Relaxed crystal structures

Cs2VSbO6 (P21/m), relaxed in r2SCAN:
{"group": "P2_1/m", "cell": {"a": 7.904, "b": 6.043, "c": 8.179, "beta": 99.27}, "sites": [["Sb", "2a", 0, 0, 0], ["V", "2e", 0.2728, 0.25, 0.297], ["Cs", "2e", 0.18, 0.75, 0.5615], ["Cs", "2e", 0.5034, 0.75, 0.154], ["O", "2e", 0.2954, 0.25, 0.5015], ["O", "2e", 0.4629, 0.25, 0.2341], ["O", "2e", 0.8588, 0.25, 0.0657], ["O", "2e", 0.1324, 0.25, 0.923], ["O", "4f", 0.1496, 0.0134, 0.224]]}

CsSbO3 (P21/m), relaxed in r2SCAN:
{"group": "P2_1/m", "cell": {"a": 8.099, "b": 6.083, "c": 8.444, "beta": 101.38}, "sites": [["Sb", "2a", 0, 0, 0], ["Sb", "2e", 0.2776, 0.25, 0.3031], ["Cs", "2e", 0.1688, 0.75, 0.5736], ["Cs", "2e", 0.514, 0.75, 0.1485], ["O", "2e", 0.28, 0.25, 0.5225], ["O", "2e", 0.4798, 0.25, 0.2323], ["O", "2e", 0.8635, 0.25, 0.0606], ["O", "2e", 0.1373, 0.25, 0.9418], ["O", "4f", 0.1414, -0.0014, 0.2246]]}

Cs2TaSbO6 (P21/m), relaxed in r2SCAN:
{"group": "P2_1/m", "cell": {"a": 8.129, "b": 6.117, "c": 8.328, "beta": 100.83}, "sites": [["Sb", "2a", 0, 0, 0], ["Ta", "2e", 0.2689, 0.25, 0.2933], ["Cs", "2e", 0.1853, 0.75, 0.5732], ["Cs", "2e", 0.5091, 0.75, 0.1471], ["O", "2e", 0.2999, 0.25, 0.513], ["O", "2e", 0.4705, 0.25, 0.2294], ["O", "2e", 0.8631, 0.25, 0.0603], ["O", "2e", 0.1451, 0.25, 0.9543], ["O", "4f", 0.1362, -0.0044, 0.227]]}

Na2BaSb4O8 (P-4), relaxed in r2SCAN:
{"group": "P-4", "cell": {"a": 7.62, "c": 6.031}, "sites": [["Ba", "1b", 0, 0, 0.5], ["Na", "2g", 0, 0.5, 0.5668], ["Sb", "4h", 0.2074, 0.7329, 0.0555], ["O", "4h", 0.2468, -0.0102, 0.1276], ["O", "4h", 0.1068, 0.6969, 0.3357]]}

Cs2ZnSb4O8 (P-4), relaxed in r2SCAN:
{"group": "P-4", "cell": {"a": 7.811, "c": 7.113}, "sites": [["Zn", "1b", 0, 0, 0.5], ["Cs", "2g", 0, 0.5, 0.5994], ["Sb", "4h", 0.1563, 0.7362, 0.1157], ["O", "4h", 0.2606, -0.0409, 0.0551], ["O", "4h", 0.0628, 0.797, 0.3529]]}

Cs2NbSbO6 (P21/m), relaxed in r2SCAN:
{"group": "P2_1/m", "cell": {"a": 8.1, "b": 6.12, "c": 8.315, "beta": 100.61}, "sites": [["Sb", "2a", 0, 0, 0], ["Nb", "2e", 0.2696, 0.25, 0.2947], ["Cs", "2e", 0.1818, 0.75, 0.5727], ["Cs", "2e", 0.5073, 0.75, 0.1466], ["O", "2e", 0.3007, 0.25, 0.5134], ["O", "2e", 0.4708, 0.25, 0.2305], ["O", "2e", 0.8614, 0.25, 0.0591], ["O", "2e", 0.1461, 0.25, 0.9546], ["O", "4f", 0.134, -0.0035, 0.2278]]}
